Relaxed structures: P21/m MoTe2(001) on P63/mmc Cr2AlC(0001)

6 cells of MoTe2(001) on 19 of Cr2AlC(0001), with [1-30] along [7-810]; the film is strained by +1.6% and −2.8% in the plane and +1.1% along its normal. The learned potential PET-MAD placed the film on the substrate, for up to three pairs of terminations. DFT then relaxed up to 6 Å on each side of the interface, with the rest of the substrate held and the rest of the film rigid, and the same atoms of each slab alone.

The strained slab of P21/m MoTe2(001) alone (24 Mo and 48 Te atoms), relaxed in r2SCAN+rVV10:
72
Lattice="-1.4121 -12.2293 0 9.8848 -7.3376 0 0 0 25.6" pbc="T T F"
Te 8.613 -18.125 7.113
Te 3.67 -14.452 7.107
Te 5.79 -11.603 7.112
Te 7.905 -8.748 7.107
Te 0.844 -7.93 7.107
Te 2.965 -5.079 7.112
Te 7.173 -14.841 7.697
Te 9.29 -11.984 7.69
Te 2.229 -11.168 7.689
Te 4.348 -8.318 7.694
Te 6.466 -5.462 7.69
Te 1.524 -1.797 7.695
Mo 5.209 -13.391 9.056
Mo 7.329 -10.532 9.054
Mo 0.268 -9.715 9.053
Mo 9.443 -7.687 9.056
Mo 2.385 -6.868 9.056
Mo 4.505 -4.007 9.053
Mo 7.318 -17.169 9.279
Mo 2.382 -13.487 9.276
Mo 4.495 -10.643 9.278
Mo 6.617 -7.783 9.277
Mo -0.442 -6.965 9.277
Mo 1.671 -4.121 9.278
Te 5.359 -15.711 10.632
Te 7.477 -12.853 10.629
Te 0.415 -12.037 10.626
Te 2.534 -9.187 10.632
Te 4.651 -6.331 10.627
Te -0.29 -2.666 10.633
Te 8.866 -16.099 11.222
Te 3.927 -12.432 11.229
Te 6.041 -9.576 11.224
Te 8.163 -6.727 11.23
Te 1.104 -5.911 11.23
Te 3.218 -3.053 11.223
Te 6.641 -14.44 14.241
Te 8.759 -11.586 14.241
Te 1.698 -10.771 14.241
Te 3.816 -7.917 14.241
Te 5.935 -5.064 14.241
Te 0.992 -1.395 14.241
Te 8.072 -17.724 14.823
Te 3.13 -14.055 14.823
Te 5.248 -11.201 14.823
Te 7.366 -8.348 14.823
Te 0.306 -7.533 14.823
Te 2.424 -4.679 14.823
Mo 5.086 -15.504 16.196
Mo 7.204 -12.65 16.196
Mo 0.144 -11.835 16.196
Mo 9.322 -9.797 16.196
Mo 2.262 -8.982 16.196
Mo 4.38 -6.128 16.196
Mo 7.924 -15.41 16.404
Mo 2.982 -11.741 16.404
Mo 5.1 -8.888 16.404
Mo 7.218 -6.034 16.404
Mo 0.157 -5.219 16.404
Mo 2.276 -2.366 16.404
Te 4.935 -13.189 17.802
Te 7.053 -10.335 17.802
Te -0.007 -9.52 17.802
Te 9.172 -7.482 17.802
Te 2.111 -6.666 17.802
Te 4.229 -3.813 17.802
Te 6.369 -16.466 18.362
Te 8.487 -13.612 18.362
Te 1.427 -12.797 18.362
Te 3.545 -9.944 18.362
Te 5.663 -7.09 18.362
Te 0.721 -3.421 18.362

The interface (38 Al, 38 C, 76 Cr, 24 Mo and 48 Te atoms), relaxed in r2SCAN+rVV10:
224
Lattice="-1.4121 -12.2293 0 9.8848 -7.3376 0 0 0 38.4" pbc="T T F"
Al 8.468 -17.93 7.23
Al 4.232 -15.484 7.23
Al 7.056 -15.484 7.23
Al -0.005 -13.039 7.23
Al 2.819 -13.039 7.23
Al 5.644 -13.039 7.23
Al 8.468 -13.039 7.23
Al 1.407 -10.593 7.23
Al 4.232 -10.593 7.23
Al 7.056 -10.593 7.23
Al -0.005 -8.147 7.23
Al 2.819 -8.147 7.23
Al 5.644 -8.147 7.23
Al 8.468 -8.147 7.23
Al 1.407 -5.701 7.23
Al 4.232 -5.701 7.23
Al 7.056 -5.701 7.23
Al -0.005 -3.255 7.23
Al 2.819 -3.255 7.23
Cr 5.648 -16.303 9.406
Cr 8.473 -16.303 9.406
Cr 1.412 -13.857 9.406
Cr 4.236 -13.857 9.406
Cr 7.06 -13.857 9.406
Cr 0 -11.411 9.406
Cr 2.824 -11.411 9.406
Cr 5.648 -11.411 9.406
Cr 8.473 -11.411 9.406
Cr 1.412 -8.965 9.406
Cr 4.236 -8.965 9.406
Cr 7.06 -8.965 9.406
Cr 0 -6.519 9.406
Cr 2.824 -6.519 9.406
Cr 5.648 -6.519 9.406
Cr 8.473 -6.519 9.406
Cr 1.412 -4.074 9.406
Cr 4.236 -4.074 9.406
Cr 0 -1.628 9.406
C 7.061 -17.117 10.464
C 2.824 -14.671 10.464
C 5.648 -14.671 10.464
C 8.473 -14.671 10.464
C -1.412 -12.226 10.464
C 1.412 -12.226 10.464
C 4.236 -12.225 10.464
C 7.061 -12.226 10.464
C 0 -9.78 10.464
C 2.824 -9.78 10.464
C 5.648 -9.78 10.464
C 8.473 -9.78 10.464
C 1.412 -7.334 10.464
C 4.236 -7.334 10.464
C 7.061 -7.334 10.464
C 0 -4.888 10.464
C 2.824 -4.888 10.464
C 5.648 -4.888 10.464
C 1.412 -2.442 10.464
Cr 8.474 -17.934 11.545
Cr 4.237 -15.488 11.545
Cr 7.062 -15.488 11.545
Cr 0.001 -13.042 11.545
Cr 2.825 -13.042 11.545
Cr 5.649 -13.042 11.545
Cr 8.474 -13.042 11.545
Cr 1.413 -10.596 11.545
Cr 4.237 -10.596 11.545
Cr 7.062 -10.596 11.545
Cr 0.001 -8.15 11.545
Cr 2.825 -8.15 11.545
Cr 5.65 -8.15 11.545
Cr 8.474 -8.15 11.545
Cr 1.413 -5.704 11.545
Cr 4.237 -5.704 11.545
Cr 7.062 -5.704 11.545
Cr 0.001 -3.259 11.545
Cr 2.825 -3.259 11.545
Al 5.655 -16.281 13.614
Al 8.475 -16.288 13.634
Al 1.414 -13.87 13.616
Al 4.245 -13.852 13.623
Al 7.07 -13.847 13.631
Al 0.001 -11.405 13.622
Al 2.807 -11.409 13.617
Al 5.651 -11.412 13.623
Al 8.48 -11.419 13.628
Al 1.401 -8.961 13.64
Al 4.212 -8.964 13.612
Al 7.061 -8.975 13.608
Al 2.818 -6.526 13.637
Al 5.637 -6.511 13.607
Al 8.482 -6.511 13.608
Al 1.416 -4.09 13.634
Al 4.24 -4.081 13.626
Al 0.01 -1.64 13.61
Al 0.002 -6.522 13.65
Cr 5.623 -8.15 15.65
Cr 8.485 -17.92 15.696
Cr 4.243 -15.487 15.7
Cr 7.054 -15.459 15.727
Cr 0.01 -13.046 15.683
Cr 2.817 -13.046 15.675
Cr 5.669 -13.043 15.716
Cr 1.399 -10.589 15.728
Cr 4.217 -10.595 15.675
Cr 7.083 -10.611 15.699
Cr 2.806 -8.156 15.741
Cr 8.494 -8.161 15.652
Cr 1.424 -5.721 15.749
Cr 4.224 -5.712 15.718
Cr 7.055 -5.679 15.653
Cr 0.003 -3.261 15.713
Cr 2.831 -3.275 15.705
Cr 8.469 -13.035 15.751
Cr 0.004 -8.154 15.758
C 7.06 -7.329 16.645
C -1.409 -12.227 16.732
C 4.241 -12.225 16.738
C 5.655 -9.781 16.705
C 7.032 -17.104 16.757
C 2.824 -14.683 16.762
C 5.643 -14.663 16.827
C 8.443 -14.657 16.849
C 1.4 -12.228 16.772
C 7.069 -12.209 16.845
C -0.001 -9.801 16.847
C 2.813 -9.792 16.817
C 8.497 -9.763 16.785
C 4.235 -7.355 16.798
C -0.004 -4.867 16.829
C 2.853 -4.904 16.831
C 5.648 -4.894 16.761
C 1.416 -2.43 16.776
C 1.432 -7.36 16.869
Cr 7.06 -8.917 17.715
Cr 8.442 -6.533 17.716
Cr 5.606 -16.309 17.819
Cr 8.431 -16.327 17.786
Cr 1.437 -13.845 17.794
Cr 4.196 -13.832 17.776
Cr -0.04 -11.472 17.826
Cr 2.839 -11.462 17.782
Cr 5.627 -11.362 17.777
Cr 4.273 -9.013 17.777
Cr 5.691 -6.551 17.752
Cr 0.006 -6.513 17.795
Cr 4.289 -4.073 17.832
Cr 1.444 -4.048 17.777
Cr 0.024 -1.576 17.805
Cr 7.016 -13.822 17.875
Cr 8.477 -11.344 17.855
Cr 1.412 -9.019 17.881
Cr 2.876 -6.544 17.87
Te 2.913 -13.043 19.913
Te 7.119 -7.379 19.869
Te 4.892 -10.143 20.081
Te 7.862 -16.585 20.215
Te 0.094 -6.499 20.239
Te 2.095 -3.684 20.157
Te 4.315 -16.3 20.319
Te -0.597 -12.611 20.366
Te 8.559 -10.732 20.529
Te 3.559 -6.889 20.541
Te 6.558 -13.486 20.56
Te 1.474 -9.713 20.565
Mo 1.366 -14.001 21.902
Mo 7.597 -5.647 21.903
Mo 4.213 -14.008 22.036
Mo 3.308 -11.378 21.955
Mo 5.654 -8.235 21.971
Mo 8.469 -14.784 22.144
Mo 6.279 -11.104 22.141
Mo 8.37 -8.373 22.05
Mo 0.572 -4.742 22.13
Mo -0.668 -10.179 22.236
Mo 3.417 -4.683 22.195
Mo 1.409 -7.474 22.297
Te 6.116 -15.502 23.477
Te 3.422 -9.001 23.494
Te 0.496 -2.342 23.507
Te 1.185 -11.778 23.583
Te 5.44 -6.052 23.583
Te 8.194 -12.517 23.689
Te 7.566 -18.775 23.991
Te 2.664 -15.02 24.023
Te 4.738 -12.253 24.043
Te 6.89 -9.344 24.072
Te 1.995 -5.688 24.236
Te -0.13 -8.526 24.274
Te 5.441 -17.12 27.156
Te 7.559 -14.266 27.156
Te 0.499 -13.451 27.156
Te 2.617 -10.598 27.156
Te 4.735 -7.744 27.156
Te -0.208 -4.075 27.156
Te 4.01 -13.842 27.738
Te 6.128 -10.989 27.738
Te -0.932 -10.174 27.738
Te 8.247 -8.135 27.738
Te 1.186 -7.32 27.738
Te 3.304 -4.467 27.738
Mo 6.996 -16.065 29.11
Mo 9.114 -13.211 29.11
Mo 2.053 -12.396 29.11
Mo 4.171 -9.543 29.11
Mo 6.29 -6.689 29.11
Mo 1.347 -3.02 29.11
Mo 4.155 -16.16 29.318
Mo 6.273 -13.306 29.318
Mo -0.787 -12.491 29.318
Mo 8.392 -10.453 29.318
Mo 1.331 -9.638 29.318
Mo 3.449 -6.784 29.318
Te 7.138 -18.379 30.722
Te 2.196 -14.71 30.722
Te 4.314 -11.857 30.722
Te 6.432 -9.003 30.722
Te -0.629 -8.188 30.722
Te 1.489 -5.334 30.722
Te 5.711 -15.099 31.274
Te 7.829 -12.246 31.274
Te 0.768 -11.43 31.274
Te 2.886 -8.577 31.274
Te 5.005 -5.723 31.274
Te 0.062 -2.054 31.274

The strained slab of P21/m MoTe2(001) alone (24 Mo and 48 Te atoms), relaxed in r2SCAN+rVV10:
72
Lattice="-1.4121 -12.2293 0 9.8848 -7.3376 0 0 0 25.6" pbc="T T F"
Te 8.061 -16.856 7.096
Te 3.115 -13.188 7.102
Te 5.239 -10.336 7.096
Te 7.354 -7.481 7.101
Te 0.292 -6.666 7.101
Te 2.413 -3.814 7.098
Te 4.564 -16.475 7.68
Te 6.678 -13.623 7.685
Te -0.382 -12.807 7.684
Te 8.801 -10.77 7.679
Te 1.74 -9.954 7.679
Te 3.856 -7.101 7.681
Mo 6.529 -17.923 9.043
Mo 8.64 -15.076 9.045
Mo 1.579 -14.261 9.046
Mo 3.704 -11.402 9.043
Mo 5.815 -8.553 9.044
Mo 0.877 -4.882 9.044
Mo 4.406 -14.16 9.265
Mo 6.532 -11.3 9.263
Mo -0.526 -10.481 9.262
Mo 8.645 -8.451 9.265
Mo 1.586 -7.635 9.264
Mo 3.708 -4.778 9.263
Te 6.373 -15.608 10.621
Te 8.493 -12.755 10.619
Te 1.435 -11.939 10.616
Te 3.549 -9.086 10.622
Te 5.67 -6.233 10.617
Te 0.724 -2.563 10.623
Te 7.821 -18.895 11.21
Te 2.874 -15.227 11.217
Te 4.995 -12.373 11.211
Te 7.109 -9.518 11.216
Te 0.052 -8.703 11.216
Te 2.171 -5.851 11.212
Te 5.616 -17.259 14.233
Te 7.734 -14.405 14.233
Te 0.674 -13.59 14.233
Te 2.792 -10.737 14.233
Te 4.91 -7.883 14.233
Te -0.032 -4.214 14.233
Te 4.185 -13.981 14.815
Te 6.304 -11.128 14.815
Te -0.757 -10.313 14.815
Te 8.422 -8.274 14.815
Te 1.361 -7.459 14.815
Te 3.479 -4.606 14.815
Mo 7.171 -16.204 16.187
Mo 2.228 -12.535 16.187
Mo 4.347 -9.682 16.187
Mo 6.465 -6.828 16.187
Mo -0.596 -6.013 16.187
Mo 1.522 -3.159 16.187
Mo 4.33 -16.299 16.394
Mo 6.449 -13.446 16.394
Mo -0.612 -12.63 16.394
Mo 8.567 -10.592 16.394
Mo 1.506 -9.777 16.394
Mo 3.624 -6.923 16.394
Te 7.313 -18.518 17.799
Te 2.371 -14.849 17.799
Te 4.489 -11.996 17.799
Te 6.607 -9.142 17.799
Te -0.454 -8.327 17.799
Te 1.665 -5.473 17.799
Te 5.886 -15.238 18.351
Te 8.004 -12.385 18.351
Te 0.943 -11.569 18.351
Te 3.062 -8.716 18.351
Te 5.18 -5.862 18.351
Te 0.237 -2.194 18.351

The interface (38 Al, 38 C, 76 Cr, 24 Mo and 48 Te atoms), relaxed in r2SCAN+rVV10:
224
Lattice="-1.4121 -12.2293 0 9.8848 -7.3376 0 0 0 38.4" pbc="T T F"
Cr 8.475 -17.936 7.194
Cr 4.239 -15.49 7.194
Cr 7.063 -15.49 7.194
Cr 0.002 -13.044 7.194
Cr 2.827 -13.044 7.194
Cr 5.651 -13.044 7.194
Cr 8.475 -13.044 7.194
Cr 1.414 -10.598 7.194
Cr 4.239 -10.598 7.194
Cr 7.063 -10.598 7.194
Cr 0.002 -8.152 7.194
Cr 2.827 -8.152 7.194
Cr 5.651 -8.152 7.194
Cr 8.475 -8.153 7.194
Cr 1.414 -5.707 7.194
Cr 4.239 -5.707 7.194
Cr 7.063 -5.707 7.194
Cr 0.002 -3.261 7.194
Cr 2.827 -3.261 7.194
C 7.062 -17.12 8.205
C 2.826 -14.674 8.205
C 5.65 -14.674 8.205
C 8.474 -14.674 8.205
C -1.411 -12.228 8.205
C 1.414 -12.228 8.205
C 4.238 -12.228 8.205
C 7.062 -12.228 8.205
C 0.002 -9.782 8.205
C 2.826 -9.782 8.205
C 5.65 -9.782 8.205
C 8.474 -9.782 8.205
C 1.414 -7.336 8.205
C 4.238 -7.336 8.205
C 7.062 -7.336 8.205
C 0.002 -4.89 8.205
C 2.826 -4.89 8.205
C 5.65 -4.89 8.205
C 1.414 -2.445 8.205
Cr 5.652 -16.305 9.299
Cr 8.477 -16.305 9.299
Cr 1.416 -13.859 9.299
Cr 4.24 -13.859 9.299
Cr 7.065 -13.859 9.299
Cr 0.004 -11.413 9.299
Cr 2.828 -11.413 9.299
Cr 5.652 -11.413 9.299
Cr 8.477 -11.413 9.299
Cr 1.416 -8.967 9.299
Cr 4.24 -8.967 9.299
Cr 7.064 -8.967 9.299
Cr 0.004 -6.521 9.299
Cr 2.828 -6.521 9.299
Cr 5.652 -6.521 9.299
Cr 8.477 -6.521 9.299
Cr 1.416 -4.075 9.299
Cr 4.24 -4.075 9.299
Cr 0.004 -1.629 9.299
Al 8.473 -17.936 11.398
Al 4.236 -15.49 11.398
Al 7.061 -15.49 11.398
Al 0 -13.044 11.398
Al 2.824 -13.044 11.398
Al 5.649 -13.045 11.398
Al 8.473 -13.044 11.398
Al 1.412 -10.599 11.398
Al 4.236 -10.599 11.398
Al 7.061 -10.599 11.398
Al 0 -8.153 11.398
Al 2.824 -8.153 11.398
Al 5.649 -8.153 11.398
Al 8.473 -8.153 11.398
Al 1.412 -5.707 11.398
Al 4.236 -5.707 11.398
Al 7.061 -5.707 11.398
Al 0 -3.261 11.398
Al 2.824 -3.261 11.398
Cr 5.647 -16.304 13.508
Cr 8.461 -16.318 13.483
Cr 1.418 -13.858 13.465
Cr 4.246 -13.868 13.487
Cr 7.05 -13.872 13.489
Cr -0.001 -11.412 13.483
Cr 2.826 -11.408 13.474
Cr 5.648 -11.42 13.476
Cr 8.463 -11.422 13.468
Cr 1.413 -8.977 13.479
Cr 4.229 -8.956 13.475
Cr 7.057 -8.965 13.463
Cr -0.006 -6.532 13.464
Cr 2.832 -6.525 13.483
Cr 5.645 -6.505 13.491
Cr 8.472 -6.514 13.48
Cr 1.416 -4.085 13.459
Cr 4.25 -4.084 13.489
Cr 0.003 -1.627 13.464
C 2.828 -14.676 14.536
C 8.469 -14.683 14.538
C 1.422 -12.228 14.537
C 4.24 -12.226 14.537
C 7.055 -12.232 14.547
C -0.006 -9.794 14.547
C 2.827 -9.778 14.547
C 5.648 -9.776 14.526
C 8.47 -9.785 14.524
C 1.407 -7.346 14.529
C 7.062 -7.334 14.531
C -0.002 -4.9 14.523
C 2.824 -4.897 14.54
C 1.418 -2.45 14.522
C 0.002 -0.003 14.541
C 7.061 -17.125 14.569
C 5.648 -14.678 14.582
C 4.234 -7.326 14.558
C 5.65 -4.888 14.588
Cr 8.467 -17.949 15.642
Cr 8.474 -13.057 15.604
Cr 0.018 -13.047 15.602
Cr 2.838 -13.046 15.602
Cr 5.636 -13.037 15.635
Cr 1.414 -10.602 15.627
Cr 4.247 -10.587 15.604
Cr 7.048 -10.588 15.603
Cr -0.01 -8.166 15.591
Cr 8.468 -8.151 15.59
Cr 2.812 -8.142 15.63
Cr 5.656 -8.141 15.598
Cr 1.406 -5.726 15.594
Cr 0.002 -3.267 15.575
Cr 2.833 -3.266 15.587
Cr 4.219 -15.478 15.661
Cr 7.076 -15.495 15.661
Cr 4.225 -5.694 15.663
Cr 7.072 -5.722 15.651
Al 5.641 -16.301 17.542
Al 1.402 -4.103 17.544
Al 0.002 -1.653 17.537
Al 1.446 -13.89 17.581
Al 7.067 -13.798 17.596
Al 0.021 -11.459 17.623
Al 2.885 -11.417 17.57
Al 8.47 -11.409 17.555
Al 1.391 -8.957 17.603
Al 4.264 -8.939 17.567
Al 0.002 -6.555 17.619
Al 5.646 -6.557 17.607
Al 8.544 -16.346 17.693
Al 4.211 -13.786 17.75
Al 5.658 -11.372 17.691
Al 7.064 -8.984 17.65
Al 8.484 -6.639 17.725
Al 2.756 -6.495 17.706
Al 4.141 -4.017 17.739
Te 0.048 -3.245 19.815
Te 2.848 -9.771 19.889
Te 5.716 -16.299 20.132
Te 0.848 -12.665 20.066
Te 7.933 -13.567 20.152
Te 5.166 -6.981 20.237
Te 6.356 -10.27 20.424
Te 4.327 -13.068 20.607
Te -0.693 -9.361 20.647
Te 8.579 -7.251 20.65
Te 1.599 -6.467 20.574
Te 3.623 -3.716 20.625
Mo 2.463 -11.486 21.935
Mo 4.385 -8.944 21.941
Mo -0.323 -4.95 21.936
Mo 1.561 -2.368 21.912
Mo 8.619 -9.686 22.03
Mo 7.225 -15.38 22.069
Mo 1.611 -8.806 22.1
Mo 6.745 -5.758 22.099
Mo 4.399 -15.36 22.224
Mo 6.576 -12.539 22.177
Mo -0.417 -11.63 22.175
Mo 3.845 -5.951 22.244
Te 6.669 -8.222 23.435
Te 2.377 -13.851 23.457
Te -0.339 -7.306 23.471
Te 4.627 -11.085 23.594
Te 1.807 -4.52 23.592
Te 7.512 -17.58 23.7
Te 0.29 -1.268 24.005
Te 8.136 -11.412 24.052
Te 1.114 -10.579 24.1
Te 3.183 -7.809 24.079
Te 5.964 -14.268 24.159
Te 5.319 -4.884 24.222
Te 8.224 -15.934 27.151
Te 3.282 -12.265 27.151
Te 5.4 -9.412 27.151
Te 7.518 -6.558 27.151
Te 0.458 -5.743 27.151
Te 2.576 -2.889 27.151
Te 4.714 -15.549 27.733
Te 6.832 -12.696 27.733
Te -0.229 -11.88 27.733
Te 8.95 -9.842 27.733
Te 1.889 -9.027 27.733
Te 4.007 -6.173 27.733
Mo 6.67 -16.998 29.106
Mo 8.788 -14.145 29.106
Mo 1.727 -13.329 29.106
Mo 3.845 -10.476 29.106
Mo 5.964 -7.622 29.106
Mo 1.021 -3.954 29.106
Mo 4.565 -13.236 29.314
Mo 6.683 -10.382 29.314
Mo -0.377 -9.567 29.314
Mo 8.802 -7.529 29.314
Mo 1.741 -6.713 29.314
Mo 3.859 -3.86 29.314
Te 6.519 -14.683 30.712
Te 8.637 -11.829 30.712
Te 1.577 -11.014 30.712
Te 3.695 -8.161 30.712
Te 5.813 -5.307 30.712
Te 0.87 -1.638 30.712
Te 7.953 -17.96 31.272
Te 3.01 -14.291 31.272
Te 5.129 -11.438 31.272
Te 7.247 -8.584 31.272
Te 0.186 -7.769 31.272
Te 2.304 -4.915 31.272
